Relaxed surfaces of NdN2Ca2Cl (P-3m1)

Miller indices refer to the conventional cell with roughly a = 3.6 Å, c = 9.4 Å. A slab's termination, or an adsorbate's site, needn't be the most stable one. Unless it was free, the lattice is the bulk crystal's, which may come from another functional.

A (0001) slab (8 Ca, 4 Cl, 8 N and 4 Nd atoms), relaxed in r2SCAN+rVV10:
24
Lattice="3.6264 0 0 0 6.2812 0 0 0 34.4788" pbc="T T F"
Cl 0 0.052 7.899
Ca 1.813 5.31 9.727
Ca 0 2.023 9.801
N 1.813 1.059 11.024
N 0 4.154 10.951
Nd 0 0.013 12.515
Nd 1.813 3.164 12.452
N 0 2.082 13.984
N 1.813 5.234 13.984
Ca 1.813 1.059 15.202
Ca 0 4.18 15.196
Cl 1.813 3.143 17.239
Cl 0 6.279 17.24
Ca 0 2.081 19.277
Ca 1.813 5.242 19.283
N 1.813 1.059 20.495
N 0 4.187 20.495
Nd 1.813 3.128 21.964
Nd 0 6.257 22.027
N 0 2.081 23.455
N 1.813 5.268 23.527
Ca 1.813 1.118 24.678
Ca 0 4.112 24.752
Cl 1.813 3.089 26.58

A (01-12) slab (10 Ca, 5 Cl, 10 N and 5 Nd atoms), relaxed in r2SCAN+rVV10:
30
Lattice="3.6264 0 0 0 11.3715 0 0 0 26.4977" pbc="T T F"
Cl 0 3.897 7.799
Ca 1.813 6.283 7.83
N 0 7.729 8.111
Nd 1.813 9.616 8.091
Ca 1.813 1.582 8.209
N 0 11.344 8.223
Ca 0 7.933 10.421
N 1.813 9.527 10.547
Nd 0 0.01 10.634
Cl 1.813 5.653 10.612
N 1.813 1.821 10.652
Ca 0 3.402 10.824
Ca 1.813 9.707 13.006
Nd 1.813 1.735 13.249
Cl 0 7.42 13.249
N 0 11.274 13.237
N 0 3.567 13.261
Ca 1.813 5.134 13.491
Ca 0 0.068 15.673
N 1.813 1.649 15.845
Nd 0 3.459 15.864
Cl 1.813 9.188 15.886
N 1.813 5.314 15.951
Ca 0 6.908 16.076
Ca 1.813 1.888 18.289
N 0 3.497 18.274
Nd 1.813 5.225 18.407
N 0 7.112 18.387
Ca 1.813 8.558 18.668
Cl 0 10.944 18.699

A (01-13) slab (20 Ca, 10 Cl, 20 N and 10 Nd atoms), relaxed in r2SCAN+rVV10:
60
Lattice="7.2529 0 0 -1.8132 13.3652 0 0 0 26.6574" pbc="T T F"
Cl 0.001 3.001 7.633
Ca 1.744 1 8.44
Ca 5.51 1.001 8.441
N 1.814 12.87 8.74
N 5.439 12.807 8.8
Nd -0.001 11.112 8.984
Nd 3.625 11.116 8.983
Ca 0.001 7.816 9.348
Ca 3.626 7.824 9.363
N 1.812 9.301 9.372
N 5.443 9.303 9.363
Cl 1.835 5.568 9.85
Cl 5.419 5.569 9.852
Ca 0 3.374 10.55
Ca 3.627 3.406 10.669
N 1.824 1.787 10.767
N 5.429 1.788 10.767
Nd 3.626 0.021 11.106
Nd 5.44 13.345 11.151
N -0.001 11.537 11.409
N 3.627 11.537 11.408
Ca 5.44 9.947 11.595
Ca 1.813 9.956 11.599
Cl 0.001 7.756 12.199
Cl 3.626 7.759 12.209
Ca 1.799 5.594 12.853
Ca 5.454 5.594 12.853
N 0 4.009 12.965
N 3.626 4.014 12.965
Nd 1.813 2.214 13.329
Nd 5.44 2.214 13.329
N 0 0.414 13.692
N 3.626 0.419 13.693
Ca 0.014 12.199 13.805
Ca 3.612 12.199 13.805
Cl 5.44 10.034 14.449
Cl 1.812 10.037 14.459
Ca 0.001 7.837 15.059
Ca 3.626 7.846 15.062
N 1.814 6.256 15.248
N 5.44 6.256 15.249
Nd 3.626 4.448 15.506
Nd 0 4.407 15.551
N 1.803 2.64 15.89
N 5.45 2.64 15.89
Ca 0 1.022 15.989
Ca 3.626 1.054 16.107
Cl -0.022 12.225 16.808
Cl 3.647 12.224 16.806
N 0.002 8.492 17.285
N 3.623 8.49 17.294
Ca 1.812 9.977 17.309
Ca 5.44 9.969 17.295
Nd 1.814 6.681 17.673
Nd 5.441 6.677 17.674
N -0.001 4.923 17.917
N 3.627 4.986 17.857
Ca 1.883 3.428 18.217
Ca 5.369 3.427 18.217
Cl 3.626 1.427 19.025

A (01-11) slab (20 Ca, 10 Cl, 20 N and 10 Nd atoms), relaxed in r2SCAN+rVV10:
60
Lattice="7.2529 0 0 -1.8132 9.9861 0 0 0 30.4261" pbc="T T F"
Cl 0.008 4.766 7.528
Ca 1.734 6.881 8.17
Ca 5.526 6.874 8.17
N 3.633 8.085 8.8
N 0.001 8.197 8.864
Nd 1.808 9.975 9.331
Nd 5.44 9.965 9.324
N 1.817 1.584 9.892
N 5.437 1.594 9.9
Ca 0 3.164 10.146
Ca 3.627 3.13 10.336
Cl 1.833 5.41 10.628
Cl 5.422 5.409 10.628
Ca 0.001 7.721 11.138
Ca 3.626 7.697 11.1
N 1.818 9.208 11.656
N 5.435 9.21 11.653
Nd 1.799 1.016 12.241
Nd 5.453 1.009 12.235
N 3.623 2.735 12.729
N 0.003 2.73 12.754
Ca 1.807 4.215 13.333
Ca 5.446 4.212 13.329
Cl 0 6.471 13.713
Cl 3.627 6.472 13.71
Ca 1.817 8.745 14.07
Ca 5.436 8.74 14.08
N 1.812 0.206 14.71
N 5.441 0.21 14.718
Nd -0.001 1.977 15.211
Nd 3.628 1.973 15.215
N 1.815 3.744 15.716
N 5.438 3.741 15.708
Ca 3.63 5.197 16.346
Ca -0.004 5.192 16.356
Cl 1.814 7.466 16.714
Cl 5.439 7.465 16.716
Ca 0.006 9.722 17.093
Ca 3.62 9.725 17.098
N 0.003 1.215 17.697
N 3.623 1.221 17.672
Nd 1.828 2.935 18.185
Nd 5.426 2.942 18.191
N -0.005 4.729 18.77
N 3.631 4.727 18.773
Ca 1.812 6.216 19.288
Ca 5.44 6.24 19.326
Cl -0.02 8.527 19.798
Cl 3.644 8.528 19.798
Ca 0 0.82 20.091
Ca 3.626 0.787 20.28
N 1.809 2.367 20.534
N 5.442 2.357 20.526
Nd 0.005 3.962 21.095
Nd 3.626 3.972 21.102
N 1.813 5.74 21.562
N 5.433 5.852 21.627
Ca 0.079 7.056 22.256
Ca 3.54 7.063 22.256
Cl 1.806 9.171 22.898

A (0001) slab (12 Ca, 6 Cl, 12 N and 6 Nd atoms), relaxed in r2SCAN+rVV10 with the first 14 atoms held:
36
Lattice="3.6264 0 0 0 6.2812 0 0 0 43.9581" pbc="T T F"
Cl 0 0 17.239
Cl 1.813 3.141 17.239
Ca 0 2.094 19.277
Ca 1.813 5.234 19.277
N 1.813 1.047 20.49
N 0 4.187 20.49
Nd 0 0 21.979
Nd 1.813 3.141 21.979
N 0 2.094 23.469
N 1.813 5.234 23.469
Ca 1.813 1.047 24.681
Ca 0 4.187 24.681
Cl 0 0 26.719
Cl 1.813 3.141 26.719
Cl 0 0.052 7.899
Ca 1.813 5.31 9.727
Ca 0 2.023 9.801
N 1.813 1.059 11.024
N 0 4.154 10.951
Nd 0 0.013 12.515
Nd 1.813 3.164 12.452
N 0 2.082 13.984
N 1.813 5.234 13.984
Ca 1.813 1.059 15.202
Ca 0 4.18 15.196
Ca 0 2.081 28.757
Ca 1.813 5.242 28.762
N 1.813 1.059 29.974
N 0 4.187 29.974
Nd 1.813 3.128 31.443
Nd 0 6.257 31.506
N 0 2.081 32.934
N 1.813 5.268 33.007
Ca 1.813 1.118 34.157
Ca 0 4.112 34.231
Cl 1.813 3.089 36.059

A (01-12) slab (14 Ca, 7 Cl, 14 N and 7 Nd atoms), relaxed in r2SCAN+rVV10 with the first 18 atoms held:
42
Lattice="3.6264 0 0 0 11.3715 0 0 0 31.7337" pbc="T T F"
Ca 1.813 9.697 12.996
Nd 1.813 1.735 13.249
Cl 0 7.42 13.249
N 0 11.286 13.199
N 0 3.555 13.299
Ca 1.813 5.144 13.502
Ca 0 0.061 15.614
N 1.813 1.65 15.817
Nd 0 3.469 15.867
N 1.813 5.289 15.917
Cl 1.813 9.155 15.867
Ca 0 6.878 16.12
Ca 1.813 1.795 18.232
N 0 3.384 18.435
Nd 1.813 5.204 18.485
N 0 7.024 18.535
Cl 0 10.89 18.485
Ca 1.813 8.613 18.738
Cl 0 3.904 7.798
Ca 1.813 6.285 7.829
N 0 7.731 8.108
Nd 1.813 9.619 8.082
Ca 1.813 1.591 8.2
N 0 11.348 8.211
Ca 0 7.937 10.416
N 1.813 9.53 10.54
Nd 0 0.017 10.622
N 1.813 1.833 10.644
Cl 1.813 5.653 10.615
Ca 0 3.404 10.829
Ca 0 3.535 20.904
Cl 1.813 1.286 21.119
N 1.813 5.106 21.09
Nd 0 6.922 21.111
N 1.813 8.781 21.194
Ca 0 10.374 21.318
Ca 1.813 5.348 23.534
N 0 6.962 23.523
N 0 10.579 23.626
Nd 1.813 8.691 23.652
Ca 1.813 0.654 23.904
Cl 0 3.035 23.936
